Relaxed point defects in AgCa2TaO6 (P21/m)

Each is one defect in a periodic cell, named by the atoms that it adds and removes. Nearby atoms may have rearranged, and its site needn't be the most stable one. Unless it was free, the lattice is the bulk crystal's, which may come from another functional.

Zr in place of one Ta atom (Ag8Ca16O48Ta7Zr, charge +1), loosely relaxed in r2SCAN:
80
Lattice="-4.6535 7.5187 -5.758 -4.6535 -7.5187 -5.758 -11.775 0 0.1625" pbc="T T T"
Ag -15.198 0.02 -11.399
O -19.292 -0.315 -10.622
O -13.471 -0.314 -10.436
O -11.124 0.353 -9.352
O -7.697 1.885 -8.976
Ca -10.161 -1.956 -8.884
Zr -7.339 -0.117 -8.803
O -13.361 1.906 -8.773
Ca -15.994 -1.947 -8.657
Ta -7.028 3.701 -8.634
Ta -12.873 -3.751 -8.532
Ta -12.861 0.009 -8.53
O -12.34 -1.883 -8.262
O -17.081 0.41 -8.348
O -18.263 -1.935 -8.219
Ca -9.892 1.946 -8.215
Ca -15.562 2.082 -8.167
O -8.753 -3.46 -7.855
O -8.741 4.127 -7.804
O -14.568 4.182 -7.792
O -14.602 -3.453 -7.697
O -8.868 -0.465 -7.676
O -14.571 -0.396 -7.72
O -5.952 0.509 -7.171
O -6.366 3.385 -6.757
O -12.245 -4.082 -6.654
O -6.433 -4.117 -6.739
O -12.23 3.438 -6.674
O -12.231 0.339 -6.638
Ca -7.709 -1.999 -6.135
Ca -13.519 5.592 -6.098
Ca -7.684 5.642 -6.121
O -15.8 -5.646 -6.041
O -9.822 -5.645 -6.001
Ca -13.511 -1.879 -6.002
O -15.604 1.906 -5.895
O -9.844 1.924 -5.932
Ag -4.697 -3.762 -5.803
Ag -10.538 -3.773 -5.661
Ag -16.311 0.005 -5.67
Ag -10.495 -0.003 -5.662
O -5.364 -1.844 -5.551
Ag -16.417 3.753 -5.592
Ag -10.557 3.816 -5.623
Ca -13.574 -5.501 -5.379
O -5.36 5.63 -5.429
Ca -7.532 -5.675 -5.31
O -11.216 -1.892 -5.339
Ca -7.568 1.958 -5.287
Ca -13.342 1.866 -5.221
O -11.295 5.7 -5.208
O -8.819 -3.44 -4.697
O -8.728 -0.313 -4.745
O -8.828 4.126 -4.668
O -14.747 -3.422 -4.64
O -14.71 -0.408 -4.584
O -14.707 4.124 -4.633
O -6.461 -4.088 -3.674
O -6.457 0.396 -3.716
O -12.431 -4.213 -3.566
O -6.499 3.402 -3.621
O -12.385 0.331 -3.493
O -12.376 3.364 -3.523
Ca -5.348 -1.869 -3.245
O -2.894 1.842 -3.181
Ca -11.339 -1.865 -3.064
O -8.722 1.882 -3.063
Ta -2.354 -0.027 -2.868
Ta -2.353 3.729 -2.899
Ta -8.161 -3.721 -2.821
Ta -8.161 0.005 -2.81
Ca -10.977 1.842 -2.554
O -13.591 -1.92 -2.48
O -7.569 -1.86 -2.525
Ca -5.134 1.865 -2.545
O -9.91 -0.379 -2.101
O -4.095 -0.373 -2.056
O -1.788 0.283 -0.952
O -7.584 0.384 -0.906
Ag -11.795 -0.018 0.061

Zr in place of one Ta atom (Ag8Ca16O48Ta7Zr, charge +3), loosely relaxed in r2SCAN:
80
Lattice="-4.6535 7.5187 -5.758 -4.6535 -7.5187 -5.758 -11.775 0 0.1625" pbc="T T T"
O -19.272 -0.303 -10.613
O -13.479 -0.335 -10.485
O -11.152 0.343 -9.42
O -7.74 1.885 -8.989
Ca -10.184 -1.975 -8.891
Zr -7.366 -0.11 -8.797
O -13.334 1.908 -8.826
Ca -15.933 -2.023 -8.734
Ta -12.866 0.013 -8.571
Ta -7.029 3.683 -8.639
Ta -12.872 -3.767 -8.539
O -18.19 -1.886 -8.254
O -12.391 -1.878 -8.286
Ca -9.924 1.921 -8.223
Ca -15.517 2.033 -8.154
O -14.664 -0.311 -7.871
O -17.31 0.642 -7.881
O -8.717 -3.428 -7.844
O -8.717 4.1 -7.771
O -14.566 4.151 -7.793
O -14.598 -3.486 -7.656
O -8.924 -0.453 -7.72
O -6.179 0.444 -6.789
O -6.334 3.365 -6.769
O -12.223 -4.082 -6.672
O -6.398 -4.067 -6.743
O -12.254 0.329 -6.69
O -12.227 3.424 -6.701
Ca -7.674 -1.968 -6.114
Ca -13.525 5.575 -6.097
Ca -7.668 5.629 -6.111
O -15.808 -5.64 -6.029
O -9.798 -5.645 -6.032
Ca -13.5 -1.89 -6.016
O -15.629 1.906 -5.857
O -9.87 1.905 -5.938
Ag -4.672 -3.747 -5.781
Ag -10.533 -7.497 -5.685
Ag -10.52 -3.78 -5.687
Ag -10.522 -0.018 -5.681
Ag -10.565 3.805 -5.655
Ag -16.411 3.758 -5.585
O -5.331 -1.845 -5.461
Ag -16.328 0.027 -5.506
Ca -7.512 -5.647 -5.355
Ca -13.574 -5.496 -5.427
O -11.219 -1.909 -5.357
O -5.347 5.632 -5.436
Ca -7.592 1.969 -5.315
O -11.288 5.7 -5.276
Ca -13.336 1.863 -5.231
O -8.812 -3.429 -4.716
O -8.763 -0.326 -4.744
O -8.863 4.134 -4.656
O -14.718 -3.409 -4.624
O -14.613 -0.362 -4.635
O -14.718 4.142 -4.611
O -6.44 -4.065 -3.682
O -6.452 0.384 -3.722
O -12.428 -4.334 -3.577
O -6.502 3.402 -3.62
O -12.344 0.303 -3.542
O -12.352 3.376 -3.543
Ca -5.374 -1.908 -3.17
O -2.834 1.854 -3.158
Ca -11.311 -1.881 -3.073
O -8.733 1.876 -3.082
Ta -2.323 -0.032 -2.865
Ta -8.169 -3.725 -2.848
Ta -8.18 -0.002 -2.833
Ta -14.091 3.754 -2.742
Ca -5.102 1.873 -2.575
O -13.568 -1.941 -2.507
O -7.601 -1.86 -2.531
Ca -10.984 1.836 -2.544
O -9.914 -0.37 -2.081
O -4.065 -0.379 -2.11
O -1.738 0.29 -0.986
O -7.559 0.412 -0.945
Ag -11.771 -0.018 0.072

Zr in place of one Ta atom (Ag8Ca16O48Ta7Zr, atomic moments summing to 0.9 μB), loosely relaxed in r2SCAN:
80
Lattice="-4.6535 7.5187 -5.758 -4.6535 -7.5187 -5.758 -11.775 0 0.1625" pbc="T T T"
Ag -15.221 0.008 -11.415
O -13.487 -0.341 -10.454
O -19.399 -0.367 -10.44
O -16.956 0.372 -9.391
O -11.135 0.374 -9.365
O -7.591 1.927 -8.958
Ca -10.071 -1.902 -8.928
Ca -15.936 -1.917 -8.818
O -13.429 1.878 -8.815
Ta -12.868 -0.001 -8.559
Ta -18.745 -3.757 -8.469
Zr -18.756 -0.001 -8.477
O -12.309 -1.88 -8.303
Ca -9.803 1.915 -8.299
O -18.147 -1.929 -8.16
Ca -15.667 1.9 -8.189
O -8.712 -3.397 -7.831
O -14.602 -0.377 -7.754
O -8.716 4.147 -7.81
O -14.592 -3.405 -7.742
O -8.783 -0.373 -7.725
O -14.605 4.128 -7.748
O -6.371 3.41 -6.752
O -12.26 -4.099 -6.661
O -6.376 -4.133 -6.731
O -12.25 0.339 -6.664
O -6.339 0.364 -6.677
O -12.258 3.408 -6.665
Ca -7.627 -1.895 -6.095
Ca -7.676 5.639 -6.133
O -9.842 -5.64 -5.997
Ca -13.553 -1.879 -6.039
O -9.816 1.88 -6.006
Ca -13.575 5.636 -6.042
O -15.73 -5.639 -5.948
O -15.704 1.881 -5.909
Ag -10.542 -3.76 -5.68
Ag -10.516 -0.01 -5.703
Ag -4.637 0 -5.728
Ag -10.542 3.758 -5.679
Ag -16.429 -3.76 -5.599
Ag -16.429 3.759 -5.6
O -5.382 5.636 -5.451
O -11.241 -1.881 -5.363
O -5.355 -1.882 -5.411
O -11.268 5.636 -5.352
Ca -13.457 -5.626 -5.265
Ca -7.531 -5.642 -5.32
Ca -7.51 1.88 -5.318
Ca -13.409 1.877 -5.227
O -8.824 -3.422 -4.698
O -8.799 -0.344 -4.707
O -8.826 4.109 -4.694
O -14.708 -3.388 -4.628
O -14.679 -0.345 -4.622
O -14.714 4.106 -4.607
O -6.492 -4.116 -3.617
O -6.477 0.37 -3.588
O -6.478 3.389 -3.612
O -12.372 -4.125 -3.528
O -12.358 0.362 -3.524
O -12.369 3.37 -3.549
Ca -11.317 -1.883 -3.064
Ca -5.418 -1.876 -3.132
O -8.765 1.879 -3.068
O -2.876 1.874 -3.148
Ta -2.34 -3.763 -2.89
Ta -8.22 -3.758 -2.799
Ta -8.215 -0.001 -2.8
Ta -8.21 3.755 -2.803
Ta -14.102 -0.002 -2.72
O -13.553 -1.876 -2.454
O -7.665 -1.881 -2.533
Ca -11.012 1.873 -2.47
Ca -5.113 1.88 -2.538
O -4.072 -0.364 -2.08
O -9.953 -0.372 -2.014
O -1.75 0.344 -0.98
O -7.631 0.341 -0.895
Ag -11.792 -0.004 0.125

Zr in place of one Ta atom (Ag8Ca16O48Ta7Zr, charge +2, atomic moments summing to 0.9 μB), loosely relaxed in r2SCAN:
80
Lattice="-4.6535 7.5187 -5.758 -4.6535 -7.5187 -5.758 -11.775 0 0.1625" pbc="T T T"
O -19.282 -0.307 -10.629
O -13.453 -0.311 -10.51
O -11.152 0.341 -9.412
O -7.749 1.871 -8.984
Ca -10.193 -1.973 -8.896
Ca -15.911 -2.057 -8.756
Zr -7.387 -0.125 -8.82
O -13.337 1.909 -8.827
Ta -12.876 0.009 -8.584
Ta -7.033 3.677 -8.633
Ta -12.874 -3.77 -8.542
O -18.162 -1.871 -8.269
O -12.397 -1.879 -8.286
Ca -9.932 1.915 -8.222
Ca -15.502 2.037 -8.148
O -8.711 -3.413 -7.867
O -14.688 -0.309 -7.909
O -17.334 0.674 -7.858
O -8.724 4.093 -7.78
O -14.576 4.152 -7.797
O -14.589 -3.486 -7.65
O -8.912 -0.478 -7.73
O -6.186 0.443 -6.779
O -6.35 3.365 -6.756
O -12.227 -4.081 -6.67
O -6.409 -4.051 -6.739
O -12.271 0.324 -6.692
O -12.241 3.428 -6.695
Ca -7.694 -1.969 -6.116
Ca -13.519 5.585 -6.111
Ca -7.675 5.629 -6.121
O -15.819 -5.64 -6.041
O -9.8 -5.64 -6.045
Ca -13.502 -1.896 -6.022
O -15.623 1.904 -5.856
O -9.876 1.903 -5.942
Ag -4.677 -3.744 -5.782
Ag -10.531 -7.493 -5.69
Ag -10.525 -3.779 -5.688
Ag -10.535 -0.018 -5.676
Ag -10.567 3.804 -5.662
Ag -16.411 3.756 -5.584
O -5.336 -1.838 -5.465
Ag -16.324 0.034 -5.484
Ca -13.585 -5.49 -5.437
O -11.229 -1.912 -5.351
O -5.351 5.63 -5.439
Ca -7.517 -5.654 -5.348
Ca -7.608 1.969 -5.294
O -11.282 5.7 -5.286
Ca -13.33 1.866 -5.223
O -8.818 -3.429 -4.715
O -8.769 -0.316 -4.749
O -8.866 4.135 -4.656
O -14.72 -3.416 -4.625
O -14.604 -0.355 -4.643
O -14.702 4.137 -4.624
O -6.452 -4.079 -3.671
O -6.468 0.391 -3.72
O -12.449 -4.396 -3.564
O -6.5 3.404 -3.615
O -12.357 0.306 -3.529
O -12.35 3.368 -3.54
Ca -5.381 -1.917 -3.175
Ca -11.306 -1.866 -3.074
O -8.741 1.879 -3.081
O -2.836 1.857 -3.15
Ta -2.318 -0.031 -2.864
Ta -8.168 -3.724 -2.849
Ta -8.17 0.006 -2.818
Ta -14.094 3.761 -2.745
Ca -10.988 1.829 -2.551
Ca -5.106 1.87 -2.582
O -13.564 -1.949 -2.514
O -7.604 -1.861 -2.536
O -9.919 -0.37 -2.087
O -4.07 -0.39 -2.122
O -1.762 0.278 -0.975
O -7.584 0.395 -0.927
Ag -11.784 -0.018 0.061

Zr in place of one Ta atom (Ag16Ca32O96Ta15Zr, charge -1), relaxed in r2SCAN:
160
Lattice="-2.4679 7.5187 11.6784 -2.4679 -7.5187 11.6784 10.541 7.5187 5.6768" pbc="T T T"
O 1.708 1.938 2.553
Ca -0.484 1.862 3.241
O 0.519 -0.373 3.775
O 2.925 3.414 4.774
Ca 7.53 5.642 5.318
O -0.521 1.887 5.535
Ag -1.235 -3.759 5.84
Ag -1.23 -0.003 5.834
Ag 4.65 3.753 5.752
O 3.937 5.635 6.083
Ca 1.78 1.874 6.207
O 6.372 4.104 6.739
O 0.485 4.111 6.826
O 0.472 -0.35 6.85
O 8.699 7.893 7.813
O 2.823 0.369 7.946
O 2.827 3.387 7.913
Ca 9.798 5.654 8.304
Ca 3.897 5.635 8.374
O 0.531 1.88 8.464
Ta 6.985 3.759 8.631
Ta 6.98 7.519 8.633
Ta 1.084 -0.001 8.73
Ta 1.092 3.76 8.718
O 7.539 5.64 8.902
O 1.645 -1.881 8.996
Ca 4.186 1.882 8.982
O 1.653 5.639 8.972
Ca -1.713 1.883 9.061
O 5.251 4.128 9.445
O 5.246 7.147 9.442
O -0.643 -3.388 9.519
O -0.649 -0.368 9.548
O -0.643 4.132 9.523
O 7.586 3.414 10.532
O 7.587 7.862 10.53
O 1.688 0.342 10.632
O 1.7 3.407 10.61
O 1.712 7.868 10.586
Ca 0.406 -1.879 11.241
Ca 0.405 5.645 11.229
Ca 6.29 5.64 11.154
O -1.754 -5.626 11.317
O 4.136 1.873 11.269
O -1.753 1.884 11.352
Ag 9.304 11.281 11.521
Ag 3.417 -0.003 11.602
Ag 3.421 3.756 11.592
Ag 3.414 7.522 11.602
Ag -2.468 0.004 11.681
Ag -2.466 3.765 11.684
O 8.586 5.635 11.846
O 2.699 -1.883 11.927
O 2.705 5.632 11.901
Ca 0.54 1.884 12.049
Ca 6.431 1.878 11.957
Ca 6.435 9.397 11.958
O -0.755 -3.371 12.647
O 5.14 -0.348 12.574
O 5.142 4.106 12.575
O -0.749 7.177 12.554
O 5.139 7.176 12.582
O -0.749 -0.341 12.657
O -0.741 4.104 12.662
O 1.593 0.358 13.744
O 1.596 3.363 13.722
O 7.475 3.389 13.663
O 1.664 7.893 13.66
O 7.479 7.89 13.671
O 7.474 10.909 13.668
O 1.584 -4.11 13.755
Ca 8.55 5.643 14.134
Ca 2.64 -1.891 14.219
O 5.177 1.881 14.203
Ca 2.669 5.655 14.194
O 5.186 9.398 14.211
O -0.689 1.872 14.292
Ta -0.164 -3.768 14.547
Ta 5.734 0.002 14.481
Ta 5.741 3.758 14.475
Ta 5.745 7.518 14.479
Ta 5.74 11.278 14.481
Ta -0.142 0 14.557
Ta -0.12 3.769 14.567
Zr -0.142 7.519 14.557
O 6.304 5.637 14.737
O 0.405 -1.872 14.823
Ca 2.934 1.875 14.815
Ca 2.928 9.384 14.809
Ca -2.925 1.891 14.896
O 0.476 5.581 14.881
O 4 -0.378 15.275
O 4.011 4.128 15.282
O 4.026 7.144 15.299
O 4.013 11.651 15.29
O -1.88 -3.362 15.393
O -1.877 -0.358 15.37
O -1.868 4.111 15.36
O 6.326 0.353 16.366
O 6.346 3.414 16.37
O 6.354 7.868 16.375
O 6.353 10.933 16.374
O 0.465 0.341 16.457
O 0.471 3.372 16.467
O 0.466 7.86 16.559
Ca 5.057 5.638 16.992
Ca -0.823 -1.883 17.066
O 2.907 1.875 17.108
Ca -0.826 5.666 17.071
O 2.899 9.393 17.113
O -2.983 1.883 17.187
Ag 8.073 3.766 17.344
Ag 2.184 -0.004 17.433
Ag 2.184 3.752 17.447
Ag -3.7 0.003 17.512
Ag 2.185 7.513 17.471
O 7.35 5.644 17.683
O 7.358 13.163 17.678
Ca 5.2 1.881 17.798
O 1.47 5.626 17.797
Ca 5.195 9.396 17.794
Ca -0.69 1.88 17.874
O 3.903 -0.35 18.416
O 3.911 4.105 18.421
O 3.931 7.166 18.425
O -1.972 -0.342 18.482
O -1.981 4.109 18.5
O 6.246 3.39 19.509
O 6.258 7.897 19.515
O 6.245 10.905 19.501
O 0.365 0.368 19.566
O 0.359 3.388 19.595
Ca 7.324 5.644 19.976
O 3.96 9.397 20.05
O -1.929 1.881 20.118
O 3.953 1.881 20.054
Ca 1.421 5.638 20.075
Ta 4.516 3.761 20.316
Ta 4.523 7.516 20.309
Ta -1.368 0.001 20.384
Ta -1.376 3.76 20.396
O 5.08 5.638 20.587
Ca -4.173 1.881 20.718
Ca 1.707 1.875 20.657
O 2.782 4.129 21.128
O 2.789 7.149 21.125
O -3.107 -0.369 21.168
O 5.116 3.413 22.215
O 5.118 7.866 22.216
O -0.771 3.41 22.293
Ca 3.827 5.64 22.834
O 1.671 1.884 22.945
Ag 0.951 3.759 23.275
O 6.122 5.646 23.521
Ca -1.926 1.853 23.722
O 2.671 4.105 24.259
O 5 7.888 25.344
Ca 6.072 5.637 25.809
O 3.829 5.64 26.419
Ag 5.604 7.525 28.999
